Relaxed structures: P4/mbm V3B2(201) on F-43m CdS(110)

1 cell of V3B2(201) on 2 of CdS(110), with [010] along [001]; the film is strained by +2.9% and +0.1% in the plane and −0.4% along its normal. The learned potential PET-MAD placed the film on the substrate, for up to three pairs of terminations. DFT then relaxed up to 6 Å on each side of the interface, with the rest of the substrate held and the rest of the film rigid, and the same atoms of each slab alone.

The interface (24 B, 22 Cd, 22 S and 36 V atoms), relaxed in r2SCAN+rVV10:
104
Lattice="0 5.862 0 -8.2902 0 0 0 0 48" pbc="T T F"
S -6.21 1.59 7.144
S -2.065 1.59 7.144
Cd -8.283 0.443 7.793
Cd -4.138 0.443 7.793
Cd -6.213 2.965 9.241
Cd -2.067 2.965 9.241
S -8.285 4.418 9.411
S -4.14 4.418 9.411
S -6.214 1.511 11.382
S -2.069 1.511 11.382
Cd -8.287 0.048 11.476
Cd -4.142 0.048 11.476
Cd -6.218 2.931 13.486
Cd -2.072 2.931 13.486
S -4.145 4.396 13.486
S 0 4.396 13.486
Cd -4.145 0 15.559
Cd 0 0 15.559
S -6.218 1.466 15.559
S -2.072 1.466 15.559
Cd -6.218 2.931 17.631
Cd -2.072 2.931 17.631
S -4.145 4.396 17.631
S 0 4.396 17.631
Cd -4.145 0 19.704
Cd 0 0 19.704
S -6.218 1.466 19.704
S -2.072 1.466 19.704
Cd -6.218 2.931 21.776
Cd -2.072 2.931 21.776
S -4.145 4.396 21.776
S 0 4.396 21.776
Cd -4.159 0.109 23.731
Cd -8.239 0.077 23.768
S -6.203 1.544 23.91
S -2.049 1.491 23.911
S -8.182 4.317 25.696
S -4.186 4.379 25.683
Cd -2.051 3.006 25.955
Cd -6.174 2.843 26.149
Cd -3.974 5.544 27.824
Cd -0.096 5.611 27.777
S -6.34 1.651 28.427
S -2.216 3.267 28.546
B -3.348 0.37 29.921
B -7.488 4.637 29.902
V -1.445 5.052 30.056
V -5.598 5.808 30.063
V -7.903 1.009 30.156
V -3.766 3.969 30.176
V -1.98 1.998 30.544
V -6.13 3.001 30.519
B -4.192 1.662 30.696
B -0.036 3.338 30.679
B -1.132 0.39 31.858
B -5.285 4.599 31.858
V -3.4 0.001 32.062
V -7.543 4.991 32.064
V -5.745 1.035 32.267
V -1.596 3.955 32.273
V -8.071 2.076 32.557
V -3.928 2.917 32.559
B -2.014 1.685 32.744
B -6.162 3.306 32.738
B -7.255 0.386 33.901
B -3.112 4.609 33.901
V -1.199 0 34.075
V -5.345 4.992 34.074
V -7.695 3.962 34.349
V -3.551 1.033 34.352
V -5.891 2.061 34.626
V -1.746 2.933 34.627
B -8.127 1.681 34.797
B -3.982 3.314 34.798
B -5.08 0.385 35.951
B -0.937 4.607 35.95
V -3.167 5.003 36.12
V -7.314 5.853 36.12
V -1.368 1.029 36.398
V -5.513 3.966 36.398
V -3.721 2.07 36.675
V -7.866 2.924 36.675
B -5.954 1.671 36.856
B -1.809 3.322 36.855
B -2.898 0.382 37.992
B -7.042 4.611 37.993
V -0.993 5.008 38.189
V -5.138 5.847 38.19
V -7.466 1.027 38.491
V -3.319 3.967 38.491
V -1.521 2.065 38.688
V -5.665 2.927 38.69
B -3.78 1.667 38.886
B -7.926 3.326 38.887
V -2.917 0.068 40.152
B -0.704 0.379 40.21
B -4.849 4.617 40.21
V -7.064 4.924 40.152
V -5.306 1.09 40.525
V -1.161 3.904 40.524
V -7.63 2.159 40.678
V -3.484 2.837 40.675
B -1.577 1.731 40.883
B -5.722 3.264 40.883

The strained slab of P4/mbm V3B2(201) alone (24 B and 36 V atoms), relaxed in r2SCAN+rVV10:
60
Lattice="0 5.862 0 -8.2902 0 0 0 0 25.6" pbc="T T F"
B -3.306 0.37 7.286
B -7.451 4.628 7.286
V -1.425 5.094 7.49
V -5.57 5.766 7.49
V -7.908 0.979 7.623
V -3.763 4.019 7.623
B -4.216 1.691 7.953
V -1.974 2.012 8.024
V -6.119 2.985 8.024
B -0.071 3.307 7.953
B -1.123 0.396 9.287
B -5.268 4.602 9.287
V -3.381 0.002 9.475
V -7.526 4.996 9.475
V -5.728 1.03 9.679
V -1.583 3.968 9.678
V -8.058 2.08 9.973
V -3.913 2.918 9.973
B -2.008 1.684 10.18
B -6.153 3.313 10.18
B -7.244 0.393 11.319
B -3.099 4.605 11.319
V -1.19 -0.001 11.493
V -5.335 4.998 11.493
V -3.541 1.032 11.774
V -7.686 3.966 11.774
V -5.881 2.062 12.048
V -1.736 2.936 12.047
B -8.118 1.683 12.22
B -3.973 3.314 12.22
B -5.071 0.387 13.373
B -0.928 4.609 13.373
V -3.158 5.005 13.542
V -7.304 5.855 13.542
V -1.359 1.031 13.82
V -5.504 3.968 13.821
V -3.712 2.072 14.097
V -7.857 2.925 14.098
B -5.945 1.673 14.278
B -1.8 3.324 14.278
B -2.889 0.384 15.415
B -7.033 4.613 15.415
V -0.984 5.01 15.611
V -5.129 5.849 15.612
V -7.457 1.029 15.913
V -3.31 3.969 15.913
V -1.512 2.067 16.111
V -5.656 2.929 16.112
B -3.771 1.669 16.309
B -7.917 3.328 16.309
V -2.908 0.069 17.574
B -0.695 0.381 17.632
B -4.84 4.618 17.632
V -7.055 4.926 17.574
V -5.297 1.092 17.947
V -1.152 3.906 17.946
V -7.621 2.161 18.1
V -3.475 2.839 18.098
B -1.568 1.733 18.305
B -5.713 3.265 18.305
